Relaxed structures: Fm-3m CsF(110) on Ibam Ba2ZnSb2(010)

6 cells of CsF(110) on 3 of Ba2ZnSb2(010), with [1-1-2] along [100]; the film is strained by +1.4% and −1.1% in the plane and −0.2% along its normal. The learned potential PET-MAD placed the film on the substrate, for up to three pairs of terminations. DFT then relaxed up to 6 Å on each side of the interface, with the rest of the substrate held and the rest of the film rigid, and the same atoms of each slab alone.

The interface (48 Ba, 54 Cs, 54 F, 48 Sb and 24 Zn atoms), relaxed in r2SCAN+rVV10:
228
Lattice="0 7.2047 0 -20.9052 0 0 0 0 60.48" pbc="T T F"
Ba -17.415 1.533 7.79
Ba -10.447 1.533 7.79
Ba -3.479 1.533 7.79
Ba -20.902 5.69 7.789
Ba -13.934 5.69 7.789
Ba -6.965 5.69 7.789
Sb -20.901 2.134 8.135
Sb -13.932 2.134 8.135
Sb -6.964 2.134 8.135
Sb -17.417 5.096 8.134
Sb -10.448 5.096 8.134
Sb -3.48 5.096 8.134
Zn -19.158 3.612 9.706
Zn -15.676 3.614 9.707
Zn -12.19 3.612 9.706
Zn -8.707 3.614 9.707
Zn -5.222 3.612 9.706
Zn -1.739 3.614 9.707
Sb -17.415 2.128 11.223
Sb -10.446 2.128 11.223
Sb -3.478 2.128 11.223
Sb -20.9 5.089 11.225
Sb -13.931 5.089 11.225
Sb -6.963 5.089 11.225
Ba -20.899 1.453 11.634
Ba -13.93 1.453 11.634
Ba -6.962 1.453 11.634
Ba -17.419 5.762 11.637
Ba -10.451 5.762 11.637
Ba -3.482 5.762 11.637
Ba -17.421 2.139 14.805
Ba -10.453 2.139 14.805
Ba -3.484 2.139 14.805
Ba -13.937 5.066 14.805
Ba -6.968 5.066 14.805
Ba 0 5.066 14.805
Sb -13.937 1.48 15.178
Sb -6.968 1.48 15.178
Sb 0 1.48 15.178
Sb -17.421 5.725 15.178
Sb -10.453 5.725 15.178
Sb -3.484 5.725 15.178
Zn -19.163 0 16.744
Zn -15.679 0 16.744
Zn -12.195 0 16.744
Zn -8.71 0 16.744
Zn -5.226 0 16.744
Zn -1.742 0 16.744
Sb -17.421 1.48 18.309
Sb -10.453 1.48 18.309
Sb -3.484 1.48 18.309
Sb -13.937 5.725 18.309
Sb -6.968 5.725 18.309
Sb 0 5.725 18.309
Ba -13.937 2.139 18.683
Ba -6.968 2.139 18.683
Ba 0 2.139 18.683
Ba -17.421 5.066 18.683
Ba -10.453 5.066 18.683
Ba -3.484 5.066 18.683
Ba -17.421 1.464 21.892
Ba -10.453 1.464 21.892
Ba -3.484 1.464 21.892
Ba -13.937 5.741 21.892
Ba -6.968 5.741 21.892
Ba 0 5.741 21.892
Sb -13.937 2.123 22.265
Sb -6.968 2.123 22.265
Sb 0 2.123 22.265
Sb -17.421 5.082 22.265
Sb -10.453 5.082 22.265
Sb -3.484 5.082 22.265
Zn -19.163 3.602 23.831
Zn -15.679 3.602 23.831
Zn -12.195 3.602 23.831
Zn -8.71 3.602 23.831
Zn -5.226 3.602 23.831
Zn -1.742 3.602 23.831
Sb -17.421 2.123 25.396
Sb -10.453 2.123 25.396
Sb -3.484 2.123 25.396
Sb -13.937 5.082 25.396
Sb -6.968 5.082 25.396
Sb 0 5.082 25.396
Ba -13.937 1.464 25.77
Ba -6.968 1.464 25.77
Ba 0 1.464 25.77
Ba -17.421 5.741 25.77
Ba -10.453 5.741 25.77
Ba -3.484 5.741 25.77
Ba -17.398 2.063 28.976
Ba -10.475 2.078 29.041
Ba -3.513 2.247 28.964
Ba -13.927 4.945 28.966
Ba -6.966 5.118 29.04
Ba -0.039 5.125 28.971
Sb -20.872 1.532 29.288
Sb -17.471 5.654 29.29
Sb -13.945 1.322 29.367
Sb -7.027 1.515 29.395
Sb -10.414 5.681 29.396
Sb -3.499 5.868 29.364
Zn -5.232 0.122 30.928
Zn -1.719 0.155 30.873
Zn -15.723 7.029 30.88
Zn -12.211 7.072 30.928
Zn -19.172 7.195 30.907
Zn -8.721 7.2 31.028
Sb -3.486 1.748 32.415
Sb -13.955 5.439 32.419
Sb -17.412 1.299 32.51
Sb -0.033 5.882 32.499
Sb -10.519 1.397 32.597
Sb -6.926 5.801 32.599
Ba -20.845 2.327 32.722
Ba -17.508 4.856 32.726
Ba -6.94 2.193 32.915
Ba -10.501 5.005 32.916
Ba -14.064 1.753 32.955
Ba -3.378 5.432 32.951
F -20.596 2.503 35.22
F -17.784 4.676 35.224
F -14.224 1.111 35.491
F -3.217 6.077 35.481
F -7.007 2.275 35.575
F -10.445 4.946 35.576
Cs -19.197 7.192 35.74
Cs -8.735 0.013 35.793
Cs -2.194 1.617 35.94
Cs -15.289 5.596 35.937
Cs -11.99 2.621 36.014
Cs -5.484 4.616 36.017
Cs -19.203 3.597 37.49
Cs -5.413 1.078 37.847
Cs -8.739 3.615 37.755
Cs -12.076 6.159 37.833
Cs -15.687 1.578 37.882
Cs -1.809 5.654 37.907
F -0.167 0.88 37.974
F -10.408 1.277 38
F -3.647 3.352 37.963
F -13.834 3.871 37.957
F -7.07 5.952 38.005
F -17.315 6.345 37.968
F -13.942 0.107 39.846
F -7.016 2.392 39.902
F -17.505 2.529 39.892
F -20.885 4.694 39.894
F -10.473 4.836 39.896
F -3.549 7.123 39.855
Cs -19.192 0.008 39.953
Cs -8.744 0.01 40.032
Cs -1.737 2.292 39.962
Cs -12.227 2.478 40.022
Cs -5.26 4.747 40.026
Cs -15.746 4.933 39.958
Cs -15.711 1.211 42.055
F -10.484 1.211 42.055
Cs -5.258 1.211 42.055
F -0.032 1.211 42.055
Cs -19.195 3.613 42.055
F -13.969 3.613 42.055
Cs -8.742 3.613 42.055
F -3.516 3.613 42.055
F -17.453 6.015 42.055
Cs -12.226 6.015 42.055
F -7 6.015 42.055
Cs -1.774 6.015 42.055
Cs -19.195 0.011 44.156
F -13.969 0.011 44.156
Cs -8.742 0.011 44.156
F -3.516 0.011 44.156
F -17.453 2.412 44.156
Cs -12.226 2.412 44.156
F -7 2.412 44.156
Cs -1.774 2.412 44.156
Cs -15.711 4.814 44.156
F -10.484 4.814 44.156
Cs -5.258 4.814 44.156
F -0.032 4.814 44.156
Cs -15.711 1.211 46.256
F -10.484 1.211 46.256
Cs -5.258 1.211 46.256
F -0.032 1.211 46.256
Cs -19.195 3.613 46.256
F -13.969 3.613 46.256
Cs -8.742 3.613 46.256
F -3.516 3.613 46.256
F -17.453 6.015 46.256
Cs -12.226 6.015 46.256
F -7 6.015 46.256
Cs -1.774 6.015 46.256
F -13.969 0.008 48.331
F -3.516 0.008 48.331
F -17.453 2.41 48.331
F -7 2.41 48.331
F -10.485 4.811 48.331
F -0.032 4.811 48.331
Cs -19.206 0.011 48.387
Cs -8.754 0.011 48.387
Cs -12.238 2.412 48.387
Cs -1.785 2.412 48.387
Cs -15.722 4.814 48.387
Cs -5.269 4.814 48.387
Cs -15.698 1.218 50.475
Cs -5.245 1.218 50.475
Cs -19.182 3.62 50.475
Cs -8.729 3.62 50.475
Cs -12.214 6.022 50.475
Cs -1.761 6.022 50.475
F -10.48 1.219 50.628
F -0.027 1.219 50.628
F -13.964 3.621 50.628
F -3.511 3.621 50.628
F -17.448 6.022 50.628
F -6.996 6.022 50.628
F -13.961 0.01 52.387
F -3.508 0.01 52.387
F -17.445 2.412 52.387
F -6.992 2.412 52.387
F -10.476 4.813 52.387
F -0.024 4.813 52.387
Cs -19.19 0.015 52.588
Cs -8.737 0.015 52.588
Cs -12.222 2.417 52.588
Cs -1.769 2.417 52.588
Cs -15.706 4.818 52.588
Cs -5.253 4.818 52.588

The strained slab of Fm-3m CsF(110) alone (54 Cs and 54 F atoms), relaxed in r2SCAN+rVV10:
108
Lattice="0 7.2047 0 -20.9052 0 0 0 0 30.24" pbc="T T F"
Cs -19.189 0.021 6.741
Cs -8.736 0.022 6.74
Cs -12.22 2.421 6.739
Cs -1.769 2.418 6.738
Cs -15.701 4.827 6.74
Cs -5.253 4.823 6.74
F -13.962 0.024 6.901
F -3.511 0.021 6.902
F -17.446 2.425 6.898
F -6.995 2.424 6.902
F -10.479 4.828 6.902
F -0.027 4.825 6.898
F -10.48 1.221 8.681
F -0.027 1.221 8.681
F -13.963 3.623 8.68
F -3.51 3.621 8.679
F -17.447 6.026 8.68
F -6.995 6.023 8.681
Cs -15.706 1.224 8.817
Cs -5.255 1.221 8.82
Cs -19.19 3.624 8.814
Cs -8.741 3.624 8.818
Cs -12.222 6.024 8.82
Cs -1.77 6.023 8.818
Cs -19.195 0.018 10.919
Cs -8.739 0.018 10.916
Cs -12.225 2.42 10.918
Cs -1.772 2.42 10.917
Cs -15.712 4.822 10.919
Cs -5.256 4.82 10.918
F -13.969 0.019 10.977
F -3.514 0.018 10.978
F -17.453 2.421 10.976
F -7 2.421 10.977
F -10.483 4.823 10.978
F -0.03 4.821 10.976
Cs -15.712 1.217 13.035
F -10.486 1.217 13.035
Cs -5.26 1.217 13.035
F -0.033 1.217 13.035
Cs -19.196 3.619 13.035
F -13.97 3.619 13.035
Cs -8.744 3.619 13.035
F -3.518 3.619 13.035
F -17.454 6.02 13.035
Cs -12.228 6.02 13.035
F -7.002 6.02 13.035
Cs -1.775 6.02 13.035
Cs -19.196 0.016 15.136
F -13.97 0.016 15.136
Cs -8.744 0.016 15.136
F -3.518 0.016 15.136
F -17.454 2.418 15.136
Cs -12.228 2.418 15.136
F -7.002 2.418 15.136
Cs -1.775 2.418 15.136
Cs -15.712 4.819 15.136
F -10.486 4.819 15.136
Cs -5.26 4.819 15.136
F -0.033 4.819 15.136
Cs -15.712 1.217 17.236
F -10.486 1.217 17.236
Cs -5.26 1.217 17.236
F -0.033 1.217 17.236
Cs -19.196 3.619 17.236
F -13.97 3.619 17.236
Cs -8.744 3.619 17.236
F -3.518 3.619 17.236
F -17.454 6.02 17.236
Cs -12.228 6.02 17.236
F -7.002 6.02 17.236
Cs -1.775 6.02 17.236
F -13.97 0.014 19.311
F -3.518 0.014 19.311
F -17.455 2.416 19.311
F -7.002 2.416 19.311
F -10.486 4.817 19.311
F -0.034 4.817 19.311
Cs -19.208 0.016 19.367
Cs -8.755 0.016 19.367
Cs -12.239 2.418 19.367
Cs -1.787 2.418 19.367
Cs -15.723 4.82 19.367
Cs -5.271 4.82 19.367
Cs -15.699 1.224 21.454
Cs -5.247 1.224 21.454
Cs -19.183 3.626 21.454
Cs -8.731 3.626 21.454
Cs -12.215 6.027 21.454
Cs -1.762 6.027 21.454
F -10.481 1.225 21.608
F -0.029 1.225 21.608
F -13.966 3.626 21.608
F -3.513 3.626 21.608
F -17.45 6.028 21.608
F -6.997 6.028 21.608
F -13.962 0.016 23.367
F -3.51 0.016 23.367
F -17.446 2.417 23.367
F -6.994 2.417 23.367
F -10.478 4.819 23.367
F -0.025 4.819 23.367
Cs -19.191 0.021 23.568
Cs -8.739 0.021 23.568
Cs -12.223 2.422 23.568
Cs -1.77 2.422 23.568
Cs -15.707 4.824 23.568
Cs -5.255 4.824 23.568
